Relaxed point defects in Mn2InN (P4/nmm)

Each is one defect in a periodic cell, named by the atoms that it adds and removes. Nearby atoms may have rearranged, and its site needn't be the most stable one. Unless it was free, the lattice is the bulk crystal's, which may come from another functional.

One In vacancy (In31Mn64N32, net moment 1.8 μB), relaxed in r2SCAN:
127
Lattice="6.0118 6.0118 0 12.0237 0 0 24.0474 0 -25.3906" pbc="T T T"
Mn 26.3 2.256 -24.386
Mn 29.306 2.255 -24.388
Mn 32.312 2.256 -24.386
Mn 35.318 2.257 -24.388
Mn 29.306 5.262 -24.382
Mn 32.313 5.262 -24.388
Mn 35.318 5.262 -24.382
Mn 38.323 5.262 -24.388
N 24.802 0.758 -24.33
N 27.803 0.753 -24.318
N 30.809 0.753 -24.318
N 33.81 0.758 -24.33
N 27.798 3.754 -24.33
N 30.814 3.754 -24.33
N 33.815 3.759 -24.318
N 36.821 3.759 -24.318
Mn 24.789 0.745 -22.403
Mn 33.823 0.745 -22.403
Mn 27.803 0.753 -22.387
Mn 30.809 0.753 -22.387
Mn 27.811 3.767 -22.403
Mn 30.801 3.767 -22.403
Mn 33.815 3.759 -22.387
Mn 36.821 3.759 -22.387
In 23.294 2.231 -20.467
In 26.3 2.256 -20.497
In 29.306 2.281 -20.467
In 32.312 2.256 -20.497
In 26.325 5.262 -20.467
In 32.287 5.262 -20.467
In 29.306 5.262 -20.389
In 35.318 5.262 -20.447
In 23.294 2.096 -17.63
In 20.288 2.256 -17.648
In 26.3 2.256 -17.648
In 29.306 2.416 -17.63
In 23.294 5.262 -17.61
In 26.46 5.262 -17.63
In 32.152 5.262 -17.63
Mn 21.805 0.739 -15.689
Mn 24.783 0.739 -15.689
Mn 15.776 0.757 -15.718
Mn 18.789 0.757 -15.718
Mn 18.771 3.773 -15.689
Mn 21.787 3.755 -15.718
Mn 24.801 3.755 -15.718
Mn 27.817 3.773 -15.689
N 21.795 0.749 -13.763
N 24.793 0.749 -13.763
N 15.777 0.755 -13.784
N 18.787 0.755 -13.784
N 18.781 3.763 -13.763
N 21.789 3.757 -13.784
N 24.799 3.757 -13.784
N 27.807 3.763 -13.763
Mn 17.282 2.255 -13.7
Mn 20.288 2.256 -13.702
Mn 23.294 2.257 -13.7
Mn 26.3 2.256 -13.702
Mn 20.289 5.262 -13.7
Mn 23.294 5.262 -13.715
Mn 26.299 5.262 -13.7
Mn 29.306 5.262 -13.698
Mn 12.774 0.754 -11.689
Mn 15.78 0.753 -11.699
Mn 18.785 0.753 -11.699
Mn 21.79 0.754 -11.689
Mn 15.779 3.758 -11.689
Mn 18.786 3.758 -11.689
Mn 21.792 3.759 -11.699
Mn 24.797 3.759 -11.699
N 17.282 2.25 -11.628
N 14.276 2.256 -11.63
N 20.288 2.256 -11.63
N 23.294 2.262 -11.628
N 17.282 5.262 -11.627
N 20.294 5.262 -11.628
N 23.294 5.262 -11.637
N 26.294 5.262 -11.628
Mn 14.276 2.256 -9.705
Mn 17.282 2.256 -9.704
Mn 20.288 2.256 -9.705
Mn 23.294 2.256 -9.704
Mn 17.282 5.262 -9.705
Mn 20.288 5.262 -9.704
Mn 23.294 5.262 -9.71
Mn 26.3 5.262 -9.704
In 9.768 0.753 -7.786
In 12.773 0.753 -7.786
In 15.78 0.753 -7.787
In 18.785 0.753 -7.787
In 12.773 3.759 -7.787
In 15.779 3.759 -7.786
In 18.785 3.759 -7.786
In 21.791 3.759 -7.787
In 6.761 0.753 -4.918
In 9.768 0.753 -4.919
In 12.773 0.753 -4.919
In 15.779 0.753 -4.918
In 9.768 3.759 -4.918
In 12.773 3.759 -4.918
In 15.78 3.759 -4.919
In 18.785 3.759 -4.919
Mn 5.259 2.256 -2.999
Mn 8.264 2.256 -3.001
Mn 11.27 2.256 -2.999
Mn 14.276 2.256 -3.001
Mn 8.265 5.262 -2.999
Mn 11.27 5.262 -2.997
Mn 14.276 5.262 -2.999
Mn 17.282 5.262 -2.999
N 5.259 2.251 -1.074
N 8.264 2.256 -1.076
N 11.27 2.261 -1.074
N 14.276 2.256 -1.076
N 8.269 5.262 -1.074
N 11.27 5.262 -1.071
N 14.271 5.262 -1.074
N 17.282 5.262 -1.079
Mn 3.756 0.753 -1.009
Mn 6.762 0.753 -1.009
Mn 9.767 0.753 -1.014
Mn 12.774 0.753 -1.014
Mn 6.762 3.759 -1.014
Mn 9.767 3.759 -1.009
Mn 12.773 3.759 -1.009
Mn 15.779 3.759 -1.014
